Relaxed surfaces of Ba2MnSe3 (Pnma)

Miller indices refer to the conventional cell with roughly a = 9.1 Å, b = 4.5 Å, c = 17.7 Å. A slab's termination, or an adsorbate's site, needn't be the most stable one. Unless it was free, the lattice is the bulk crystal's, which may come from another functional.

A (101) slab (16 Ba, 8 Mn and 24 Se atoms), relaxed in RPBE with the first 36 atoms held:
48
Lattice="9.0877 0 0 0.0055 20.3852 0 0 0 26.302" pbc="T T F"
Ba 1.133 9.538 7.008
Ba 5.677 9.538 7.008
Se 3.405 11.471 7.974
Se 7.949 11.471 7.974
Se 3.405 7.514 8.144
Se 7.949 7.514 8.144
Se 3.408 15.497 9.398
Se 7.952 15.497 9.398
Mn 3.405 9.639 9.708
Mn 7.949 9.639 9.708
Ba 1.137 17.734 9.808
Ba 5.68 17.734 9.808
Ba 1.135 6.278 10.138
Ba 5.679 6.278 10.138
Ba 1.133 12.978 10.228
Ba 5.677 12.978 10.228
Se 1.132 9.644 11.021
Se 5.676 9.644 11.021
Se 1.138 2.992 11.109
Se 5.682 2.992 11.109
Se 3.414 19.871 11.086
Se 7.958 19.871 11.086
Mn 1.136 0.556 11.846
Mn 5.68 0.556 11.846
Mn 3.407 15.501 11.956
Mn 7.951 15.501 11.956
Se 3.406 13.065 12.693
Se 7.95 13.065 12.693
Se 1.135 16.571 12.716
Se 5.679 16.571 12.716
Se 3.411 6.413 12.781
Se 7.955 6.413 12.781
Ba 3.41 3.079 13.574
Ba 7.954 3.079 13.574
Ba 3.409 9.78 13.664
Ba 7.953 9.78 13.664
Mn 1.139 6.462 14.047
Mn 5.683 6.462 14.047
Ba 3.413 18.707 13.994
Ba 7.957 18.707 13.994
Se 1.136 0.56 14.403
Se 5.68 0.56 14.403
Se 1.138 8.561 15.647
Se 5.682 8.561 15.647
Se 1.139 4.61 15.78
Se 5.683 4.61 15.78
Ba 3.411 6.523 16.762
Ba 7.955 6.523 16.762

A (101) slab with H added as an adsorbate (16 Ba, 1 H, 8 Mn and 24 Se atoms), relaxed in RPBE with the first 36 atoms held:
49
Lattice="9.0877 0 0 0.0055 20.3852 0 0 0 26.302" pbc="T T F"
Ba 1.133 9.538 7.008
Ba 5.677 9.538 7.008
Se 3.405 11.471 7.974
Se 7.949 11.471 7.974
Se 3.405 7.514 8.144
Se 7.949 7.514 8.144
Se 3.408 15.497 9.398
Se 7.952 15.497 9.398
Mn 3.405 9.639 9.708
Mn 7.949 9.639 9.708
Ba 1.137 17.734 9.808
Ba 5.68 17.734 9.808
Ba 1.135 6.278 10.138
Ba 5.679 6.278 10.138
Ba 1.133 12.978 10.228
Ba 5.677 12.978 10.228
Se 1.132 9.644 11.021
Se 5.676 9.644 11.021
Se 1.138 2.992 11.109
Se 5.682 2.992 11.109
Se 3.414 19.871 11.086
Se 7.958 19.871 11.086
Mn 1.136 0.556 11.846
Mn 5.68 0.556 11.846
Mn 3.407 15.501 11.956
Mn 7.951 15.501 11.956
Se 3.406 13.065 12.693
Se 7.95 13.065 12.693
Se 1.135 16.571 12.716
Se 5.679 16.571 12.716
Se 3.411 6.413 12.781
Se 7.955 6.413 12.781
Ba 3.41 3.079 13.574
Ba 7.954 3.079 13.574
Ba 3.409 9.78 13.664
Ba 7.953 9.78 13.664
Mn 1.137 6.49 14.026
Ba 3.414 18.672 14.023
Ba 7.955 18.673 14.023
Mn 5.684 6.487 14.175
Se 1.132 0.488 14.358
Se 5.675 0.496 14.362
Se 1.135 8.582 15.534
Se 1.135 4.529 15.577
Se 5.682 8.567 15.659
Se 5.684 4.595 15.794
Ba 3.218 6.495 17.021
Ba 8.153 6.494 17.032
H 1.143 6.549 18.528

A (101) slab with H added as an adsorbate (16 Ba, 1 H, 8 Mn and 24 Se atoms), relaxed in RPBE with the first 36 atoms held:
49
Lattice="9.0877 0 0 0.0055 20.3852 0 0 0 26.302" pbc="T T F"
Ba 1.133 9.538 7.008
Ba 5.677 9.538 7.008
Se 3.405 11.471 7.974
Se 7.949 11.471 7.974
Se 3.405 7.514 8.144
Se 7.949 7.514 8.144
Se 3.408 15.497 9.398
Se 7.952 15.497 9.398
Mn 3.405 9.639 9.708
Mn 7.949 9.639 9.708
Ba 1.137 17.734 9.808
Ba 5.68 17.734 9.808
Ba 1.135 6.278 10.138
Ba 5.679 6.278 10.138
Ba 1.133 12.978 10.228
Ba 5.677 12.978 10.228
Se 1.132 9.644 11.021
Se 5.676 9.644 11.021
Se 1.138 2.992 11.109
Se 5.682 2.992 11.109
Se 3.414 19.871 11.086
Se 7.958 19.871 11.086
Mn 1.136 0.556 11.846
Mn 5.68 0.556 11.846
Mn 3.407 15.501 11.956
Mn 7.951 15.501 11.956
Se 3.406 13.065 12.693
Se 7.95 13.065 12.693
Se 1.135 16.571 12.716
Se 5.679 16.571 12.716
Se 3.411 6.413 12.781
Se 7.955 6.413 12.781
Ba 3.41 3.079 13.574
Ba 7.954 3.079 13.574
Ba 3.409 9.78 13.664
Ba 7.953 9.78 13.664
H 0.326 13.057 13.047
Mn 1.137 6.487 14.043
Mn 5.685 6.486 14.041
Ba 3.414 18.752 14.022
Ba 7.957 18.751 14.02
Se 1.138 0.533 14.408
Se 5.679 0.533 14.409
Se 1.129 8.614 15.642
Se 5.692 8.609 15.637
Se 1.139 4.602 15.756
Se 5.683 4.601 15.752
Ba 3.41 6.541 16.72
Ba 7.955 6.535 16.73

A (101) slab with H added as an adsorbate (16 Ba, 1 H, 8 Mn and 24 Se atoms, net moment 1 μB), relaxed in RPBE with the first 36 atoms held:
49
Lattice="9.0877 0 0 0.0055 20.3852 0 0 0 26.302" pbc="T T F"
Ba 1.133 9.538 7.008
Ba 5.677 9.538 7.008
Se 3.405 11.471 7.974
Se 7.949 11.471 7.974
Se 3.405 7.514 8.144
Se 7.949 7.514 8.144
Se 3.408 15.497 9.398
Se 7.952 15.497 9.398
Mn 3.405 9.639 9.708
Mn 7.949 9.639 9.708
Ba 1.137 17.734 9.808
Ba 5.68 17.734 9.808
Ba 1.135 6.278 10.138
Ba 5.679 6.278 10.138
Ba 1.133 12.978 10.228
Ba 5.677 12.978 10.228
Se 1.132 9.644 11.021
Se 5.676 9.644 11.021
Se 1.138 2.992 11.109
Se 5.682 2.992 11.109
Se 3.414 19.871 11.086
Se 7.958 19.871 11.086
Mn 1.136 0.556 11.846
Mn 5.68 0.556 11.846
Mn 3.407 15.501 11.956
Mn 7.951 15.501 11.956
Se 3.406 13.065 12.693
Se 7.95 13.065 12.693
Se 1.135 16.571 12.716
Se 5.679 16.571 12.716
Se 3.411 6.413 12.781
Se 7.955 6.413 12.781
Ba 3.41 3.079 13.574
Ba 7.954 3.079 13.574
Ba 3.409 9.78 13.664
Ba 7.953 9.78 13.664
H 7.954 15.651 13.536
Mn 1.139 6.461 14.047
Mn 5.682 6.461 14.046
Ba 7.955 18.628 13.985
Ba 3.413 18.715 13.994
Se 1.125 0.539 14.397
Se 5.689 0.539 14.398
Se 1.137 8.566 15.643
Se 5.685 8.566 15.643
Se 1.14 4.613 15.782
Se 5.682 4.613 15.782
Ba 3.411 6.527 16.764
Ba 7.955 6.525 16.763

A (210) slab (32 Ba, 16 Mn and 48 Se atoms), relaxed in r2SCAN+rVV10:
96
Lattice="12.7528 0 0 0 17.7207 0 0 0 28.5174" pbc="T T F"
Se 9.684 12.704 8.099
Se 3.309 13.878 8.097
Mn 2.929 11.459 8.267
Ba 6.423 12.741 8.319
Ba 0.045 13.843 8.318
Mn 9.304 15.123 8.268
Se 0.673 10.663 8.779
Se 7.049 15.92 8.778
Ba 10.452 9.446 8.896
Ba 4.076 17.136 8.895
Se 4.706 10.216 9.304
Se 11.081 16.367 9.306
Se 1.594 1.215 9.438
Se 7.969 7.648 9.439
Ba 2.439 8.094 10.348
Ba 8.817 0.769 10.351
Se 5.628 1.775 10.379
Se 12.004 7.087 10.38
Se 9.273 3.97 10.588
Se 2.896 4.892 10.59
Ba 12.565 3.81 10.658
Ba 6.188 5.052 10.658
Mn 3.223 2.419 10.9
Mn 9.6 6.442 10.9
Mn 0.041 11.236 11.211
Mn 6.417 15.347 11.211
Ba 3.474 12.685 11.486
Se 6.741 12.864 11.479
Se 0.364 13.72 11.479
Ba 9.85 13.898 11.488
Ba 7.193 9.58 11.822
Ba 0.816 17.003 11.822
Se 10.41 10.662 11.927
Se 4.033 15.92 11.926
Se 11.218 1.26 12.616
Se 4.841 7.601 12.615
Se 1.683 10.149 12.718
Se 8.059 16.433 12.718
Se 2.47 1.798 13.412
Se 8.847 7.062 13.411
Ba 5.663 0.795 13.487
Ba 12.041 8.065 13.488
Ba 9.395 3.782 13.846
Se 6.121 4.057 13.811
Se 12.497 4.804 13.813
Ba 3.019 5.078 13.847
Mn 0.11 2.342 14.16
Mn 6.486 6.519 14.159
Mn 9.664 11.202 14.358
Mn 3.287 15.379 14.357
Ba 0.379 12.643 14.67
Se 3.653 12.917 14.705
Se 10.029 13.664 14.706
Ba 6.755 13.938 14.672
Ba 4.109 9.655 15.03
Ba 10.487 16.926 15.03
Se 7.303 10.659 15.106
Se 0.927 15.923 15.105
Se 8.091 1.288 15.799
Se 1.715 7.572 15.8
Se 11.309 10.12 15.902
Se 4.932 16.46 15.902
Se 12.117 1.801 16.592
Se 5.74 7.059 16.591
Ba 2.581 0.718 16.696
Ba 8.957 8.141 16.695
Ba 6.3 3.823 17.03
Se 3.033 4.001 17.038
Se 9.409 4.857 17.038
Ba 12.676 5.035 17.032
Mn 9.733 2.374 17.307
Mn 3.357 6.484 17.306
Mn 6.55 11.279 17.617
Mn 0.174 15.302 17.617
Ba 9.962 12.669 17.859
Se 0.501 12.829 17.928
Se 6.876 13.751 17.929
Ba 3.585 13.911 17.859
Se 4.146 10.634 18.137
Se 10.522 15.946 18.138
Ba 0.958 9.627 18.169
Ba 7.333 16.952 18.167
Se 8.18 10.073 19.079
Se 1.804 16.506 19.08
Se 5.069 1.354 19.212
Se 11.444 7.504 19.213
Ba 12.074 0.584 19.622
Ba 5.698 8.274 19.621
Se 9.101 1.801 19.739
Se 2.724 7.058 19.739
Mn 6.846 2.597 20.249
Ba 3.352 3.878 20.199
Ba 9.727 4.98 20.199
Mn 0.468 6.261 20.25
Se 0.088 3.842 20.42
Se 6.466 5.016 20.418

A (101) slab (32 Ba, 16 Mn and 48 Se atoms), relaxed in r2SCAN+rVV10:
96
Lattice="8.9201 0 0 0.0032 19.9284 0 0 0 34.1489" pbc="T T F"
Ba 1.115 9.218 8.319
Ba 5.575 9.218 8.319
Se 3.345 11.229 9.224
Se 7.805 11.229 9.224
Se 3.345 7.268 9.448
Se 7.805 7.268 9.448
Se 3.346 15.237 10.578
Se 7.806 15.237 10.578
Mn 3.344 9.357 10.956
Mn 7.804 9.357 10.956
Ba 1.116 17.48 11.021
Ba 5.576 17.48 11.021
Ba 1.116 12.803 11.175
Ba 5.576 12.803 11.175
Ba 1.115 6.031 11.522
Ba 5.575 6.031 11.522
Se 1.114 9.452 12.142
Se 5.574 9.452 12.142
Se 3.348 19.465 12.243
Se 7.808 19.465 12.243
Se 1.114 3.076 12.266
Se 5.575 3.076 12.266
Mn 1.114 0.709 12.893
Mn 5.574 0.709 12.893
Mn 3.346 15.18 13.093
Mn 7.806 15.18 13.093
Se 3.346 12.731 13.639
Se 7.806 12.731 13.639
Se 3.345 6.398 13.933
Se 7.805 6.398 13.933
Se 1.116 16.204 13.927
Se 5.576 16.204 13.927
Ba 3.344 3.047 14.609
Ba 7.804 3.047 14.609
Ba 3.346 9.643 14.777
Ba 7.806 9.643 14.777
Mn 1.114 6.318 15.224
Mn 5.574 6.318 15.224
Se 1.113 0.659 15.449
Se 5.573 0.659 15.449
Ba 3.346 18.301 15.49
Ba 7.806 18.301 15.49
Ba 1.117 13.625 15.972
Ba 5.577 13.625 15.972
Se 1.116 8.352 16.686
Se 5.576 8.352 16.686
Se 1.116 4.371 16.761
Se 5.576 4.371 16.761
Se 3.348 15.557 17.388
Se 7.808 15.557 17.388
Se 3.347 11.576 17.463
Se 7.807 11.576 17.463
Ba 3.346 6.304 18.177
Ba 7.806 6.304 18.177
Ba 1.117 1.628 18.659
Ba 5.577 1.628 18.659
Se 3.35 19.27 18.7
Se 7.811 19.27 18.7
Mn 3.349 13.611 18.925
Mn 7.809 13.611 18.925
Ba 1.117 10.286 19.372
Ba 5.577 10.286 19.372
Ba 1.119 16.882 19.54
Ba 5.579 16.882 19.54
Se 3.347 3.725 20.222
Se 7.807 3.725 20.222
Se 1.118 13.53 20.216
Se 5.578 13.53 20.216
Se 1.117 7.197 20.51
Se 5.577 7.197 20.51
Mn 1.117 4.749 21.056
Mn 5.577 4.749 21.056
Mn 3.35 19.219 21.256
Mn 7.81 19.219 21.256
Se 1.115 0.463 21.906
Se 5.575 0.463 21.906
Se 3.349 16.853 21.883
Se 7.809 16.853 21.883
Se 3.349 10.476 22.007
Se 7.809 10.476 22.007
Ba 3.349 13.897 22.627
Ba 7.809 13.897 22.627
Ba 3.347 7.125 22.974
Ba 7.807 7.125 22.974
Ba 3.347 2.448 23.128
Ba 7.807 2.448 23.128
Mn 1.119 10.571 23.193
Mn 5.579 10.571 23.193
Se 1.117 4.691 23.571
Se 5.577 4.691 23.571
Se 1.119 12.66 24.701
Se 5.579 12.66 24.701
Se 1.118 8.7 24.925
Se 5.579 8.7 24.925
Ba 3.349 10.71 25.83
Ba 7.809 10.71 25.83

A (001) slab (16 Ba, 8 Mn and 24 Se atoms), relaxed in r2SCAN+rVV10 with the first 20 atoms held:
48
Lattice="8.9201 0 0 0.0032 9.1171 0 0 0 32.1141" pbc="T T F"
Ba 1.116 2.221 12.222
Ba 5.576 2.221 12.222
Ba 3.347 6.896 13.752
Ba 7.807 6.896 13.752
Se 3.346 1.133 14.262
Se 7.806 1.133 14.262
Se 1.116 4.544 14.766
Se 5.576 4.544 14.766
Mn 3.346 3.393 15.354
Mn 7.806 3.393 15.354
Ba 1.115 0.741 16.76
Ba 5.575 0.741 16.76
Se 3.347 7.452 17.008
Se 7.807 7.452 17.008
Se 3.346 2.893 17.826
Se 7.806 2.893 17.826
Ba 1.117 5.3 18.073
Ba 5.577 5.3 18.073
Mn 3.347 7.952 19.48
Mn 7.808 7.952 19.48
Ba 3.347 3.81 8.173
Ba 7.807 3.81 8.173
Se 1.118 6.167 8.15
Se 5.578 6.167 8.15
Se 1.117 1.661 8.879
Se 5.577 1.661 8.879
Ba 3.348 8.399 9.225
Ba 7.808 8.399 9.225
Mn 1.117 5.741 10.624
Mn 5.577 5.741 10.624
Se 3.348 4.596 11.288
Se 7.808 4.596 11.288
Se 1.117 7.996 11.706
Se 5.578 7.996 11.706
Se 1.115 9.067 20.123
Se 5.575 9.067 20.123
Se 3.347 5.667 20.535
Se 7.807 5.667 20.535
Ba 3.346 2.372 21.091
Ba 7.806 2.372 21.091
Ba 1.117 6.574 22.606
Ba 5.577 6.574 22.606
Se 1.117 3.349 23.153
Se 5.577 3.349 23.153
Se 3.349 8.917 23.67
Se 7.809 8.917 23.67
Mn 1.117 1.02 23.775
Mn 5.577 1.02 23.775

A (112) slab (48 Ba, 24 Mn and 72 Se atoms), relaxed in r2SCAN+rVV10:
144
Lattice="19.8391 0 0 -4.0078 19.8967 0 0 0 27.5809" pbc="T T F"
Se 15.02 2.467 7.84
Se 13.016 12.415 7.84
Ba 13.828 5.16 8.825
Ba 11.824 15.108 8.825
Ba 1.275 1.844 8.961
Mn 16.999 3.168 8.969
Ba -0.729 11.793 8.961
Mn 14.995 13.117 8.969
Se 10.593 5.85 9.058
Se 8.589 15.798 9.058
Mn 11.467 8.129 9.208
Mn 9.463 18.077 9.208
Ba 2.886 8.82 9.4
Ba 0.882 18.769 9.4
Se 18.273 1.351 10.035
Se 1.184 4.831 10.004
Ba 7.912 7.251 9.998
Se -0.258 8.777 10.016
Se 9.913 9.866 10.023
Se 16.269 11.299 10.035
Se -0.82 14.78 10.004
Ba 5.908 17.2 9.998
Se -2.262 18.725 10.016
Se 7.909 19.814 10.023
Se 4.191 1.811 10.115
Se 13.723 8.138 10.093
Se 2.187 11.759 10.115
Se 11.719 18.087 10.093
Se 5.816 9.908 10.334
Se 3.812 19.856 10.334
Ba 10.062 2.606 10.414
Ba 8.058 12.555 10.414
Se 16.661 5.121 10.49
Se 14.657 15.07 10.49
Ba 14.945 1.228 10.919
Se 7.268 4.168 10.923
Ba 12.941 11.177 10.919
Se 5.264 14.117 10.923
Mn 6.397 1.836 11.311
Mn 4.393 11.784 11.311
Mn 0.57 6.818 11.392
Ba 16.731 8.245 11.43
Mn -1.434 16.767 11.392
Ba 14.728 18.194 11.43
Se 12.913 3.772 11.59
Ba 3.983 4.652 11.63
Se 10.909 13.721 11.59
Ba 1.979 14.6 11.63
Se 2.861 7.699 12.266
Se 0.857 17.647 12.266
Ba 18.983 3.44 12.365
Ba 11.84 6.731 12.435
Ba 16.979 13.389 12.365
Ba 9.836 16.679 12.435
Mn 15.172 4.656 12.458
Mn 9.513 9.731 12.536
Mn 13.168 14.604 12.458
Mn 7.509 19.679 12.536
Ba 2.884 0.352 12.873
Ba 0.88 10.301 12.873
Se 8.592 7.433 13.019
Se 6.588 17.381 13.019
Se -0.885 6.571 13.513
Ba 5.726 8.879 13.503
Se -2.889 16.519 13.513
Ba 3.722 18.827 13.503
Se 9.996 1.506 13.668
Se 11.725 9.754 13.7
Se 7.992 11.455 13.668
Se 9.721 19.703 13.7
Se 19.518 0.41 13.796
Se 16.149 2.779 13.785
Se 17.514 10.358 13.796
Se 14.146 12.727 13.785
Se 5.832 1.682 13.913
Se 2.1 3.382 13.881
Se 3.829 11.63 13.913
Se 0.096 13.331 13.881
Ba 8.099 4.258 14.078
Se 14.71 6.566 14.068
Ba 6.095 14.206 14.078
Se 12.706 16.514 14.068
Se 5.233 5.704 14.561
Se 3.229 15.652 14.561
Ba 12.945 2.836 14.708
Ba 10.941 12.785 14.708
Mn 4.312 3.406 15.044
Mn 2.308 13.354 15.044
Ba 1.984 6.406 15.146
Mn -1.347 8.481 15.123
Ba -0.02 16.354 15.146
Mn -3.351 18.429 15.123
Ba 14.681 9.696 15.216
Ba 12.677 19.645 15.216
Se 10.964 5.438 15.314
Se 8.96 15.386 15.314
Ba 9.842 8.485 15.951
Se 0.912 9.364 15.991
Ba 7.838 18.433 15.951
Se -1.092 19.313 15.991
Ba 16.932 4.891 16.15
Mn 13.255 6.318 16.189
Ba 14.928 14.84 16.15
Mn 11.251 16.267 16.189
Mn 9.432 1.353 16.27
Mn 7.428 11.301 16.27
Ba 0.884 1.96 16.662
Se 6.556 8.969 16.658
Ba -1.12 11.908 16.662
Se 4.552 18.917 16.658
Se 17.003 8.015 17.091
Se 14.999 17.964 17.091
Ba 5.767 0.582 17.167
Se 8.009 3.229 17.247
Ba 3.763 10.53 17.167
Se 6.005 13.177 17.247
Se 11.638 1.378 17.466
Se 17.395 1.837 17.546
Se 0.102 4.998 17.488
Se 9.634 11.326 17.466
Se 15.391 11.786 17.546
Se -1.902 14.947 17.488
Se 3.912 3.271 17.558
Se 14.082 4.36 17.565
Ba 5.912 5.885 17.583
Se 12.64 8.305 17.577
Se 1.908 13.219 17.558
Se 12.078 14.308 17.565
Ba 3.908 15.834 17.583
Se 10.636 18.254 17.577
Ba 10.939 4.316 18.181
Ba 8.935 14.265 18.181
Mn 2.358 5.008 18.373
Mn 0.354 14.956 18.373
Se 3.231 7.287 18.523
Se 1.227 17.235 18.523
Mn 18.668 0.02 18.612
Ba 14.553 1.344 18.62
Mn 16.664 9.968 18.612
Ba 12.549 11.293 18.62
Ba -0.003 7.977 18.756
Ba -2.007 17.925 18.756
Se 0.809 0.722 19.741
Se -1.195 10.67 19.741

A (111) slab (48 Ba, 24 Mn and 72 Se atoms), relaxed in r2SCAN+rVV10:
144
Lattice="19.9284 0 0 8.3405 18.5034 0 0 0 28.4492" pbc="T T F"
Se 4.832 7.416 8.227
Ba 18.032 7.855 8.235
Se 9.002 16.668 8.227
Ba 22.203 17.107 8.235
Se 11.721 0.874 8.942
Mn 13.713 2.25 8.881
Se 15.891 10.126 8.942
Mn 17.883 11.501 8.881
Se 15.784 0.928 9.132
Se 20.024 5.552 9.121
Se 19.955 10.18 9.132
Se 24.195 14.804 9.121
Mn 5.035 5.418 9.512
Mn 9.205 14.669 9.512
Se 7.268 4.553 9.706
Se 11.439 13.804 9.706
Se 13.719 4.507 9.792
Se 17.889 13.759 9.792
Ba 22.298 7.933 10.008
Ba 26.468 17.185 10.008
Ba 10.246 3.587 10.17
Ba 14.417 12.839 10.17
Ba 16.934 3.77 10.304
Ba 7.437 7.744 10.27
Ba 21.104 13.021 10.304
Ba 11.607 16.996 10.27
Ba 13.675 7.719 10.545
Ba 17.846 16.971 10.545
Ba 1.674 3.031 10.622
Ba 5.845 12.283 10.622
Se 10.556 6.945 10.931
Se 14.726 16.197 10.931
Se 16.875 6.915 11.033
Se 21.045 16.166 11.033
Se 4.317 1.345 11.348
Se 8.487 10.597 11.348
Mn 19.302 6.23 11.432
Mn 23.472 15.482 11.432
Se 8.431 1.211 11.564
Se 12.602 10.463 11.564
Se 3.614 5.42 11.701
Se 7.785 14.672 11.701
Se 0.483 0.221 11.831
Se 4.653 9.472 11.831
Ba 13.647 0.644 12.031
Ba 17.817 9.896 12.031
Mn 10.494 9.203 12.051
Mn 14.664 18.455 12.051
Mn 13.622 4.383 12.386
Mn 17.793 13.635 12.386
Ba 6.326 3.551 12.591
Se 19.287 4.031 12.614
Ba 10.496 12.802 12.591
Se 23.457 13.283 12.614
Se 11.63 3.027 13.042
Se 20.357 7.967 12.971
Se 15.8 12.279 13.042
Se 24.527 17.219 12.971
Se 15.61 2.997 13.105
Mn 4.709 7.296 13.094
Se 19.78 12.249 13.105
Mn 8.88 16.547 13.094
Se 7.114 6.704 13.425
Se 11.285 15.955 13.425
Se 13.678 6.55 13.717
Se 17.849 15.801 13.717
Ba 18.213 1.196 13.957
Ba 10.307 5.84 13.991
Ba 22.383 10.447 13.957
Ba 14.477 15.092 13.991
Ba 3.029 0.601 14.224
Ba 16.897 5.846 14.225
Ba 7.2 9.853 14.224
Ba 21.067 15.097 14.225
Ba 9.62 0.607 14.458
Ba 21.642 5.251 14.492
Ba 13.79 9.858 14.458
Ba 25.812 14.503 14.492
Se 10.418 9.149 14.732
Se 14.589 18.4 14.732
Se 16.982 8.995 15.024
Se 21.153 18.247 15.024
Se 4.317 3.449 15.344
Se 8.487 12.701 15.344
Se 8.296 3.419 15.408
Mn 19.387 8.403 15.356
Se 12.467 12.671 15.408
Mn 23.558 17.655 15.356
Se 3.74 7.731 15.479
Se 7.91 16.983 15.479
Se 20.568 2.416 15.836
Se 24.738 11.667 15.836
Ba 13.6 2.896 15.858
Ba 17.77 12.148 15.858
Mn 6.304 2.064 16.064
Mn 10.474 11.315 16.064
Ba 6.28 5.803 16.419
Mn 13.603 6.495 16.399
Ba 10.45 15.055 16.419
Mn 17.773 15.747 16.399
Se 19.444 6.226 16.619
Se 23.614 15.478 16.619
Se 16.312 1.027 16.748
Se 20.482 10.278 16.748
Se 11.495 5.236 16.885
Se 15.665 14.487 16.885
Mn 0.624 0.216 17.017
Mn 4.795 9.468 17.017
Se 15.61 5.102 17.101
Se 19.78 14.353 17.101
Se 7.221 8.784 17.416
Se 11.392 18.035 17.416
Se 13.541 8.753 17.518
Se 17.711 18.005 17.518
Ba 18.252 3.416 17.827
Ba 22.422 12.667 17.827
Ba 10.421 7.98 17.904
Ba 14.592 17.231 17.904
Ba 2.992 2.677 18.145
Ba 7.162 11.929 18.145
Ba 16.66 7.954 18.18
Ba 20.83 17.206 18.18
Ba 9.68 2.859 18.279
Ba 13.85 12.111 18.279
Ba 21.727 7.766 18.441
Ba 25.897 17.017 18.441
Se 6.207 1.94 18.657
Se 12.658 1.894 18.744
Se 16.828 11.146 18.744
Se 10.377 11.191 18.657
Mn 14.892 1.029 18.937
Mn 19.062 10.281 18.937
Se 19.83 0.894 19.328
Se 4.142 5.518 19.317
Se 24.001 10.146 19.328
Se 8.312 14.77 19.317
Se 8.206 5.572 19.507
Se 12.376 14.824 19.507
Mn 6.214 4.197 19.569
Mn 10.384 13.449 19.569
Ba 6.064 7.843 20.214
Se 19.265 8.282 20.222
Ba 10.234 17.095 20.214
Se 23.435 17.534 20.222

A (011) slab (48 Ba, 24 Mn and 72 Se atoms), relaxed in r2SCAN+rVV10:
144
Lattice="9.1171 0 0 -0.0031 36.5466 0 0 0 29.0964" pbc="T T F"
Ba 0.569 5.768 8.193
Ba 3.986 14.907 8.192
Ba 0.567 24.041 8.193
Ba 3.984 33.18 8.192
Se 8.925 8.782 8.781
Se 4.742 17.921 8.782
Se 8.924 27.055 8.781
Se 4.741 36.194 8.782
Se 1.138 2.653 9.122
Se 3.416 11.79 9.121
Se 1.136 20.926 9.122
Se 3.415 30.064 9.121
Ba 6.95 1.952 9.481
Ba 6.722 11.089 9.482
Ba 6.948 20.225 9.481
Ba 6.72 29.363 9.482
Mn 3.16 3.637 10.052
Se 7.3 5.181 10.07
Mn 1.395 12.776 10.054
Se 6.372 14.321 10.069
Mn 3.158 21.91 10.052
Se 7.298 23.455 10.07
Mn 1.393 31.05 10.054
Se 6.37 32.594 10.069
Se 2.83 6.035 10.289
Se 1.725 15.173 10.289
Se 2.829 24.309 10.289
Se 1.723 33.446 10.289
Mn 7.742 7.633 10.669
Mn 5.928 16.773 10.669
Mn 7.741 25.906 10.669
Mn 5.926 35.046 10.669
Ba 2.26 0.099 10.897
Ba 2.295 9.235 10.897
Ba 2.258 18.372 10.897
Ba 2.293 27.508 10.897
Se 5.582 8.78 11.156
Se 8.089 17.917 11.155
Se 5.58 27.053 11.156
Se 8.088 36.19 11.155
Se 4.566 2.527 11.769
Se 9.108 11.663 11.77
Se 4.564 20.8 11.769
Se 9.106 29.936 11.77
Ba 0.561 4.486 12.27
Ba 3.995 13.624 12.27
Ba 0.559 22.76 12.27
Ba 3.994 31.897 12.27
Ba 5.237 5.792 12.521
Ba 8.436 14.93 12.52
Ba 5.235 24.066 12.521
Ba 8.434 33.203 12.52
Se 9.005 7.644 12.999
Se 4.666 16.782 13
Se 9.003 25.918 12.999
Se 4.665 35.055 13
Se 1.122 1.534 13.676
Se 3.436 10.67 13.674
Se 1.12 19.807 13.676
Se 3.434 28.944 13.674
Ba 6.876 0.969 13.793
Ba 6.799 10.105 13.794
Ba 6.874 19.242 13.793
Ba 6.797 28.379 13.794
Mn 3.35 2.58 14.055
Mn 1.209 11.717 14.055
Mn 3.348 20.853 14.055
Mn 1.207 29.99 14.055
Se 7.355 4.156 14.494
Se 6.32 13.293 14.493
Se 7.353 22.43 14.494
Se 6.318 31.567 14.493
Se 2.796 4.98 14.603
Se 1.761 14.117 14.602
Se 2.794 23.253 14.603
Se 1.759 32.39 14.602
Mn 7.907 6.556 15.042
Mn 5.766 15.694 15.042
Mn 7.905 24.83 15.042
Mn 5.764 33.967 15.042
Ba 2.317 8.168 15.302
Ba 2.24 17.304 15.303
Ba 2.315 26.441 15.302
Ba 2.238 35.577 15.303
Se 5.68 7.603 15.423
Se 7.994 16.74 15.421
Se 5.678 25.876 15.423
Se 7.992 35.013 15.421
Se 4.449 1.491 16.097
Se 0.111 10.629 16.098
Se 4.448 19.765 16.097
Se 0.109 28.902 16.098
Ba 0.68 3.344 16.576
Ba 3.879 12.481 16.576
Ba 0.678 21.617 16.576
Ba 3.877 30.754 16.576
Ba 5.12 4.649 16.826
Ba 8.555 13.787 16.826
Ba 5.119 22.923 16.826
Ba 8.553 32.06 16.826
Se 0.008 6.61 17.327
Se 4.55 15.747 17.327
Se 0.006 24.884 17.327
Se 4.548 34.02 17.327
Se 1.026 0.357 17.941
Se 3.534 9.493 17.941
Se 1.025 18.63 17.941
Se 3.532 27.766 17.941
Ba 6.821 9.039 18.2
Ba 6.856 18.175 18.2
Ba 6.819 27.312 18.2
Ba 6.854 36.448 18.2
Mn 3.188 1.501 18.428
Mn 1.373 10.64 18.427
Mn 3.186 19.774 18.428
Mn 1.372 28.914 18.427
Se 7.391 3.1 18.807
Se 6.285 12.238 18.807
Se 7.389 21.373 18.807
Se 6.284 30.511 18.807
Se 2.744 3.953 19.027
Mn 7.721 5.497 19.043
Se 1.815 13.092 19.026
Mn 5.956 14.636 19.044
Se 2.742 22.226 19.027
Mn 7.719 23.77 19.043
Se 1.814 31.365 19.026
Mn 5.954 32.909 19.044
Ba 2.394 7.184 19.614
Ba 2.166 16.322 19.616
Ba 2.392 25.457 19.614
Ba 2.164 34.595 19.616
Se 5.699 6.483 19.975
Se 7.978 15.62 19.974
Se 5.698 24.756 19.975
Se 7.976 33.893 19.974
Se 4.373 0.352 20.314
Se 0.19 9.491 20.315
Se 4.372 18.626 20.314
Se 0.189 27.765 20.315
Ba 5.13 3.366 20.904
Ba 8.547 12.506 20.904
Ba 5.128 21.64 20.904
Ba 8.545 30.779 20.904
